Relaxed crystal structures

Cu4IrO4 (I4/mmm), relaxed in r2SCAN:
{"group": "I4/mmm", "cell": {"a": 3.699, "c": 17.055}, "sites": [["Cu", "8g", 0, 0.5, 0.1709], ["Ir", "2a", 0, 0, 0], ["O", "4c", 0, 0.5, 0], ["O", "4e", 0, 0, 0.3343]]}

Cu4IrO4 (Immm), relaxed in r2SCAN:
{"group": "Immm", "cell": {"a": 8.338, "b": 8.629, "c": 3.071}, "sites": [["Ir", "2a", 0, 0, 0], ["O", "4f", 0.1625, 0, 0.5], ["O", "4g", 0, 0.2272, 0], ["Cu", "8n", 0.1763, 0.3489, 0]]}

Cu4IrO4 (I4/m), relaxed in r2SCAN:
{"group": "I4/m", "cell": {"a": 5.86, "c": 6.956}, "sites": [["Ir", "2a", 0, 0, 0], ["O", "8h", 0.2899, 0.1741, 0], ["Cu", "8f", 0.25, 0.25, 0.25]]}

Cu4IrO4 (Pmm2), relaxed in r2SCAN:
{"group": "Pmm2", "cell": {"a": 2.838, "b": 2.838, "c": 98.302}, "sites": [["Ir", "1b", 0, 0.5, 0], ["Ir", "1c", 0.5, 0, 0.0181], ["Ir", "1b", 0, 0.5, 0.0372], ["Ir", "1c", 0.5, 0, 0.0561], ["Ir", "1b", 0, 0.5, 0.075], ["Ir", "1c", 0.5, 0, 0.0938], ["Ir", "1b", 0, 0.5, 0.1129], ["Ir", "1c", 0.5, 0, 0.1314], ["O", "1a", 0, 0, 0.1465], ["O", "1a", 0, 0, 0.1733], ["O", "1a", 0, 0, 0.1998], ["O", "1a", 0, 0, 0.2263], ["O", "1a", 0, 0, 0.2528], ["O", "1a", 0, 0, 0.2794], ["O", "1a", 0, 0, 0.3059], ["O", "1a", 0, 0, 0.3324], ["O", "1a", 0, 0, 0.3589], ["O", "1a", 0, 0, 0.3854], ["O", "1a", 0, 0, 0.4119], ["O", "1a", 0, 0, 0.4385], ["O", "1a", 0, 0, 0.465], ["O", "1a", 0, 0, 0.4915], ["O", "1a", 0, 0, 0.518], ["O", "1a", 0, 0, 0.5445], ["O", "1a", 0, 0, 0.5711], ["O", "1a", 0, 0, 0.5976], ["O", "1a", 0, 0, 0.6241], ["O", "1a", 0, 0, 0.6506], ["O", "1a", 0, 0, 0.6772], ["O", "1a", 0, 0, 0.7037], ["O", "1a", 0, 0, 0.7302], ["O", "1a", 0, 0, 0.7567], ["O", "1a", 0, 0, 0.7832], ["O", "1a", 0, 0, 0.8097], ["O", "1a", 0, 0, 0.8363], ["O", "1a", 0, 0, 0.8628], ["O", "1a", 0, 0, 0.8893], ["O", "1a", 0, 0, 0.9158], ["O", "1a", 0, 0, 0.9423], ["O", "1a", 0, 0, 0.9684], ["Cu", "1b", 0, 0.5, 0.1601], ["Cu", "1c", 0.5, 0, 0.1866], ["Cu", "1b", 0, 0.5, 0.2131], ["Cu", "1c", 0.5, 0, 0.2395], ["Cu", "1b", 0, 0.5, 0.2662], ["Cu", "1c", 0.5, 0, 0.2925], ["Cu", "1b", 0, 0.5, 0.3191], ["Cu", "1c", 0.5, 0, 0.3457], ["Cu", "1b", 0, 0.5, 0.3721], ["Cu", "1c", 0.5, 0, 0.3988], ["Cu", "1b", 0, 0.5, 0.4251], ["Cu", "1c", 0.5, 0, 0.4518], ["Cu", "1b", 0, 0.5, 0.4782], ["Cu", "1c", 0.5, 0, 0.5048], ["Cu", "1b", 0, 0.5, 0.5312], ["Cu", "1c", 0.5, 0, 0.5579], ["Cu", "1b", 0, 0.5, 0.5842], ["Cu", "1c", 0.5, 0, 0.6109], ["Cu", "1b", 0, 0.5, 0.6373], ["Cu", "1c", 0.5, 0, 0.6639], ["Cu", "1b", 0, 0.5, 0.6905], ["Cu", "1c", 0.5, 0, 0.7169], ["Cu", "1b", 0, 0.5, 0.7435], ["Cu", "1c", 0.5, 0, 0.7699], ["Cu", "1b", 0, 0.5, 0.7966], ["Cu", "1c", 0.5, 0, 0.8229], ["Cu", "1b", 0, 0.5, 0.8496], ["Cu", "1c", 0.5, 0, 0.876], ["Cu", "1b", 0, 0.5, 0.9026], ["Cu", "1c", 0.5, 0, 0.929], ["Cu", "1b", 0, 0.5, 0.9556], ["Cu", "1c", 0.5, 0, 0.9822]]}

Cu4IrO4 (Pmmm), relaxed in r2SCAN:
{"group": "Pmmm", "cell": {"a": 2.851, "b": 2.848, "c": 97.797}, "sites": [["Cu", "1e", 0, 0.5, 0], ["Ir", "2s", 0.5, 0, 0.017], ["Ir", "2r", 0, 0.5, 0.0353], ["Ir", "2s", 0.5, 0, 0.0545], ["Ir", "2r", 0, 0.5, 0.0732], ["Cu", "2s", 0.5, 0, 0.1019], ["Cu", "2r", 0, 0.5, 0.1284], ["Cu", "2s", 0.5, 0, 0.1549], ["Cu", "2r", 0, 0.5, 0.1815], ["Cu", "2s", 0.5, 0, 0.208], ["Cu", "2r", 0, 0.5, 0.2346], ["Cu", "2s", 0.5, 0, 0.2611], ["Cu", "2r", 0, 0.5, 0.2877], ["Cu", "2s", 0.5, 0, 0.3142], ["Cu", "2r", 0, 0.5, 0.3407], ["Cu", "2s", 0.5, 0, 0.3673], ["Cu", "2r", 0, 0.5, 0.3938], ["Cu", "2s", 0.5, 0, 0.4204], ["Cu", "2r", 0, 0.5, 0.4469], ["Cu", "2s", 0.5, 0, 0.4735], ["Cu", "1g", 0, 0.5, 0.5], ["O", "2q", 0, 0, 0.0883], ["O", "2q", 0, 0, 0.1151], ["O", "2q", 0, 0, 0.1417], ["O", "2q", 0, 0, 0.1682], ["O", "2q", 0, 0, 0.1948], ["O", "2q", 0, 0, 0.2213], ["O", "2q", 0, 0, 0.2478], ["O", "2q", 0, 0, 0.2744], ["O", "2q", 0, 0, 0.3009], ["O", "2q", 0, 0, 0.3275], ["O", "2q", 0, 0, 0.354], ["O", "2q", 0, 0, 0.3806], ["O", "2q", 0, 0, 0.4071], ["O", "2q", 0, 0, 0.4336], ["O", "2q", 0, 0, 0.4602], ["O", "2q", 0, 0, 0.4867]]}

Cu4IrO4 (Fmmm), relaxed in r2SCAN:
{"group": "Fmmm", "cell": {"a": 5.673, "b": 5.689, "c": 98.328}, "sites": [["Cu", "8i", 0, 0, 0.0369], ["Cu", "8i", 0, 0, 0.0911], ["Cu", "8i", 0, 0, 0.144], ["Cu", "8i", 0, 0, 0.197], ["Cu", "8i", 0, 0, 0.25], ["Cu", "8i", 0, 0, 0.303], ["Cu", "8i", 0, 0, 0.356], ["Cu", "8i", 0, 0, 0.409], ["Cu", "16j", 0.25, 0.25, 0.0646], ["Cu", "16j", 0.25, 0.25, 0.1175], ["Cu", "16j", 0.25, 0.25, 0.1705], ["Cu", "16j", 0.25, 0.25, 0.2235], ["Ir", "4a", 0, 0, 0], ["Ir", "4b", 0, 0, 0.5], ["Ir", "8i", 0, 0, 0.4635], ["Ir", "16j", 0.25, 0.25, 0.0188], ["O", "16m", 0, 0.2448, 0.4487], ["O", "16m", 0, 0.25, 0.1308], ["O", "16m", 0, 0.25, 0.1573], ["O", "16m", 0, 0.25, 0.1838], ["O", "16m", 0, 0.25, 0.2102], ["O", "16m", 0, 0.25, 0.2368], ["O", "16m", 0, 0.2497, 0.3957], ["O", "16m", 0, 0.2505, 0.4222]]}
